La3Pt2N3P2 (I4/mmm)

La3Pt2N3P2 was built from La3Ni2N3P2 (I4/mmm; itself a constructed crystal) by replacing Ni by Pt.

We optimised the atoms and lattice with plane-wave r2SCAN in our DFT code, keeping the symmetry. For comparison we relaxed it with the hybrid HSE06 (our DFT code) and PBEsol (our DFT code).

Computing times, on virtual CPUs of a shared AMD EPYC server
Method | k-points | One run
r2SCAN (our DFT code) | 8×8×8 | 47 s on 1 CPU
r2SCAN (VASP) | 8×8×8 | not given
PBEsol (our DFT code) | 8×8×8 | 37 s on 1 CPU
MS-PBEl (VASP) | 8×8×8 | not given
r2SCAN (our DFT code, second run) | 8×8×8 | 47 s on 1 CPU
HSE06 (our DFT code) | 8×8×8 | 40 s on 12 CPUs
HISS (our DFT code) | 8×8×8 | 45 s on 12 CPUs
One run is the wall time to compute the 10-atom cell from scratch, at fixed geometry with those k-points, plus any analysis of its bands, orbitals and charges, which differs between methods.

A machine-learned potential finds that this structure, once disturbed, distorts and gains at least 21 meV per atom. The formation energy's elemental references include orthorhombic P. HSE06 tends to make a metal's bands too wide and its moments too large, so a GGA is often nearer to measurement. The density of states is a broadened average over interpolated bands, and can be 20% or more from the value at the Fermi level itself.

The crystal is tetragonal (I4/mmm). Its primitive cell in fractional coordinates:
a, b, c = 3.987, 3.987, 11.159 Å; α, β, γ = 100.29°, 100.29°, 90°
N 0.5 0.5 0
N 0.8885 0.8885 0.777
N 0.1115 0.1115 0.223
P 0.8114 0.8114 0.6229
P 0.1886 0.1886 0.3771
Pt 0.75 0.25 0.5
Pt 0.25 0.75 0.5
La 0 0 0
La 0.6183 0.6183 0.2365
La 0.3817 0.3817 0.7635

Property | Method and value
Formation energy (eV/atom) | r2SCAN gives −1.239, HSE06 gives −1.185, PBEsol gives −1.169
Volume per atom (Å³) | r2SCAN gives 17.16, HSE06 gives 16.97, PBEsol gives 16.72
Density of states at E_F (states/eV per atom) | r2SCAN gives 0.30, HSE06 gives 0.21, PBEsol gives 0.33
Highest phonon at Γ (cm⁻¹) | PBEsol gives 865

It has no band gap in r2SCAN. It has none in HSE06 or HISS either.

At 0 K, PBEsol finds it unstable, with imaginary vibration at the zone centre (down to 52i cm⁻¹).